Relaxed point defects in Pb5Zr2Ti3O15 (Pmm2)

Each is one defect in a periodic cell, named by the atoms that it adds and removes. Nearby atoms may have rearranged, and its site needn't be the most stable one. Unless it was free, the lattice is the bulk crystal's, which may come from another functional.

Tl in place of one Pb atom (O75Pb24Ti15TlZr10, charge +1), loosely relaxed in r2SCAN:
125
Lattice="7.9724 0 -4.355 3.9862 0 8.71 3.9862 -19.7487 0" pbc="T T T"
O 11.967 -17.582 -2.866
O 9.955 -15.612 -2.923
O 7.981 -2.181 -2.857
O 7.966 -13.706 -2.82
O 9.969 -11.783 -2.836
O 7.974 -9.877 -2.783
O 9.962 -7.962 -2.833
O 7.972 -6.02 -2.835
O 6.077 0 -2.663
Ti 9.956 -13.709 -2.462
Ti 5.97 -6.041 -2.458
Zr 9.993 -17.675 -2.411
Ti 9.957 -9.873 -2.401
Ti 9.961 -6.038 -2.445
Zr 6.009 -2.072 -2.41
O 9.958 -13.754 -0.696
O 5.97 -5.997 -0.693
O 9.958 -5.98 -0.682
O 5.738 -18.18 -0.594
O 5.981 -13.661 -0.646
O 5.982 -9.88 -0.648
O 9.964 -9.871 -0.641
O 1.755 -1.567 -0.591
O 10.068 -17.616 -0.466
O 9.948 -2.235 -0.48
O 6.078 -2.128 -0.463
Pb 3.706 0 -0.082
Pb 3.979 -15.578 -0.037
Pb 11.968 -15.611 -0.021
Pb 8.032 -15.521 -0.04
Pb 3.977 -11.767 -0.027
Pb 7.965 -11.763 -0.027
Pb 11.964 -11.787 -0.022
Pb 3.977 -7.982 -0.023
Pb 7.969 -7.958 -0.019
Pb 4.042 -4.228 -0.041
Pb 7.979 -4.138 -0.021
Pb 7.836 0.002 -0.022
O 9.972 0.001 1.307
O 7.93 -17.66 1.381
O 5.989 -15.595 1.407
O 2.01 -4.154 1.408
O 3.942 -2.086 1.38
O 9.95 -15.57 1.498
O 3.987 -13.725 1.516
O 7.983 -13.703 1.535
O 5.977 -11.786 1.517
O 9.969 -11.79 1.508
O 11.956 -9.875 1.545
O 5.984 -7.957 1.51
O 9.965 -7.956 1.493
O 3.995 -6.048 1.536
O 5.961 -4.176 1.498
O 11.965 -17.698 1.559
O 11.966 -13.701 1.582
O 3.984 -9.866 1.569
O 7.971 -9.869 1.55
O 7.977 -6.044 1.583
O 9.988 -4.139 1.633
O 7.978 -2.052 1.561
O 5.991 0.001 1.597
O 1.985 0 1.714
Zr 13.981 -17.72 1.811
Zr 9.995 -2.027 1.813
Zr 5.961 -17.657 1.931
Zr 9.933 -17.677 1.867
Ti 5.973 -13.708 1.906
Ti 5.968 -9.876 1.939
Ti 9.955 -9.871 1.928
Zr 1.971 -2.09 1.933
Zr 5.946 -2.07 1.868
Ti 9.98 -13.69 1.956
Ti 5.992 -6.054 1.955
Ti 9.963 -6.043 1.977
O 5.969 -13.765 3.67
O 9.985 -13.746 3.724
O 13.957 -13.659 3.736
O 5.981 -9.879 3.698
O 9.964 -9.864 3.688
O 9.972 -6.087 3.737
O 5.994 -6.002 3.724
O 14.217 -18.155 3.792
O 9.919 -17.544 3.835
O 5.928 -2.199 3.836
O 10.232 -1.593 3.795
O 5.957 -17.511 3.872
Pb 4.019 -0.006 4.204
Pb 8.25 0.001 4.227
Pb 7.965 -15.598 4.31
Pb 11.872 -15.558 4.326
Pb 7.959 -11.779 4.339
Pb 11.955 -11.763 4.336
Pb 3.968 -7.966 4.34
Pb 7.97 -7.988 4.331
Pb 11.956 -7.98 4.327
Pb 3.979 -4.151 4.313
Pb 7.888 -4.191 4.328
Pb 11.949 -4.166 4.323
O 5.95 0 5.64
O 7.981 -17.699 5.707
O 3.995 -2.046 5.712
O 11.992 -17.724 5.799
O 5.978 -11.79 5.846
O 9.948 -4.138 5.786
O 8.006 -2.025 5.799
O 9.984 -15.615 5.944
O 7.976 -13.692 5.932
O 9.966 -11.781 5.853
O 7.973 -9.882 5.913
O 5.979 -7.969 5.852
O 9.967 -7.965 5.872
O 3.989 -6.054 5.935
O 7.964 -6.044 5.889
O 5.999 -4.133 5.945
O 6.001 -15.608 5.985
Zr 9.966 -17.74 6.12
Zr 5.979 -2.009 6.123
Ti 5.977 -13.705 6.331
Ti 9.944 -13.69 6.304
Ti 5.968 -9.875 6.286
Ti 9.962 -9.873 6.302
Ti 5.959 -6.059 6.303
O 5.975 -9.874 8.047
O 5.988 -6.09 8.063
Tl 7.98 -19.746 8.65

Tl in place of one Pb atom (O75Pb24Ti15TlZr10, atomic moments summing to 0.9 μB), loosely relaxed in r2SCAN:
125
Lattice="7.9724 0 -4.355 3.9862 0 8.71 3.9862 -19.7487 0" pbc="T T T"
O 11.968 -17.605 -2.853
O 9.969 -15.587 -2.894
O 9.964 -11.781 -2.862
O 9.97 -7.965 -2.859
O 7.982 -2.141 -2.856
O 7.965 -13.702 -2.824
O 7.973 -9.873 -2.811
O 7.974 -6.045 -2.833
O 5.855 0.001 -2.675
Zr 9.981 -17.683 -2.444
Ti 9.952 -13.701 -2.45
Ti 9.957 -9.873 -2.428
Ti 5.966 -6.049 -2.443
Ti 9.971 -6.045 -2.441
Zr 5.996 -2.064 -2.444
O 5.966 -13.672 -0.669
O 9.967 -13.719 -0.686
O 5.977 -9.88 -0.675
O 9.965 -9.874 -0.669
O 5.977 -6.033 -0.68
O 9.976 -6.019 -0.679
O 6.006 -17.882 -0.501
O 10.021 -17.639 -0.481
O 9.992 -2.154 -0.48
O 6.036 -2.106 -0.481
O 2.026 -1.867 -0.501
Pb 3.83 0 -0.055
Pb 3.985 -15.574 -0.017
Pb 7.998 -15.599 -0.028
Pb 11.945 -15.637 -0.038
Pb 3.977 -11.774 -0.043
Pb 7.965 -11.784 -0.046
Pb 11.955 -11.79 -0.045
Pb 3.979 -7.968 -0.041
Pb 7.967 -7.958 -0.043
Pb 4.011 -4.149 -0.026
Pb 7.96 -4.111 -0.037
Pb 7.868 -0.003 -0.008
O 5.981 -15.585 1.447
O 1.996 -4.163 1.449
O 11.956 -17.672 1.481
O 7.971 -17.585 1.456
O 9.982 -15.577 1.495
O 3.987 -13.704 1.518
O 7.98 -13.703 1.524
O 11.965 -13.689 1.543
O 5.984 -11.785 1.49
O 9.967 -11.785 1.482
O 3.985 -9.873 1.542
O 7.972 -9.871 1.528
O 11.958 -9.873 1.525
O 5.981 -7.964 1.482
O 9.965 -7.965 1.469
O 7.978 -6.059 1.546
O 3.994 -6.046 1.526
O 5.996 -4.17 1.497
O 3.985 -2.162 1.457
O 7.969 -2.075 1.482
O 9.94 0 1.454
O 9.976 -4.15 1.566
O 5.992 0.001 1.58
O 2.154 0 1.719
Zr 5.977 -17.682 1.913
Zr 9.948 -17.675 1.901
Zr 13.951 -17.688 1.874
Ti 5.982 -13.703 1.91
Ti 9.974 -13.694 1.928
Ti 5.975 -9.876 1.915
Ti 9.96 -9.873 1.909
Ti 5.986 -6.053 1.928
Ti 9.958 -6.053 1.933
Zr 1.99 -2.066 1.913
Zr 5.962 -2.073 1.903
Zr 9.965 -2.061 1.876
O 5.99 -13.724 3.672
O 9.973 -13.714 3.692
O 13.96 -13.667 3.694
O 5.989 -9.875 3.674
O 9.969 -9.864 3.668
O 9.975 -6.078 3.694
O 5.986 -6.032 3.692
O 13.951 -17.863 3.861
O 6.008 -17.59 3.875
O 9.937 -17.609 3.866
O 5.947 -2.134 3.867
O 9.965 -1.886 3.862
Pb 7.956 -15.637 4.32
Pb 11.917 -15.602 4.342
Pb 7.96 -11.787 4.31
Pb 11.95 -11.779 4.314
Pb 3.974 -7.961 4.311
Pb 7.968 -7.972 4.31
Pb 11.954 -7.973 4.312
Pb 11.956 -4.177 4.341
Pb 3.971 -4.114 4.323
Pb 7.937 -4.148 4.344
Pb 3.969 -0.006 4.301
Pb 8.128 -0.001 4.301
O 7.975 -17.71 5.828
O 11.968 -17.6 5.822
O 5.978 -11.781 5.823
O 9.967 -11.778 5.83
O 5.981 -7.968 5.829
O 9.963 -7.965 5.847
O 9.971 -4.161 5.821
O 7.983 -2.145 5.823
O 3.989 -2.038 5.832
O 6.023 0 5.83
O 5.992 -15.597 5.922
O 9.947 -15.594 5.903
O 7.968 -13.681 5.897
O 7.973 -9.876 5.887
O 3.984 -6.064 5.899
O 7.967 -6.044 5.886
O 5.964 -4.154 5.903
Zr 9.978 -17.703 6.212
Zr 5.992 -2.046 6.213
Ti 5.972 -13.695 6.287
Ti 9.939 -13.691 6.279
Ti 5.971 -9.873 6.265
Ti 9.957 -9.874 6.274
Ti 5.958 -6.057 6.28
O 5.978 -9.874 8.025
O 5.97 -6.077 8.042
Tl 7.98 -19.747 8.514
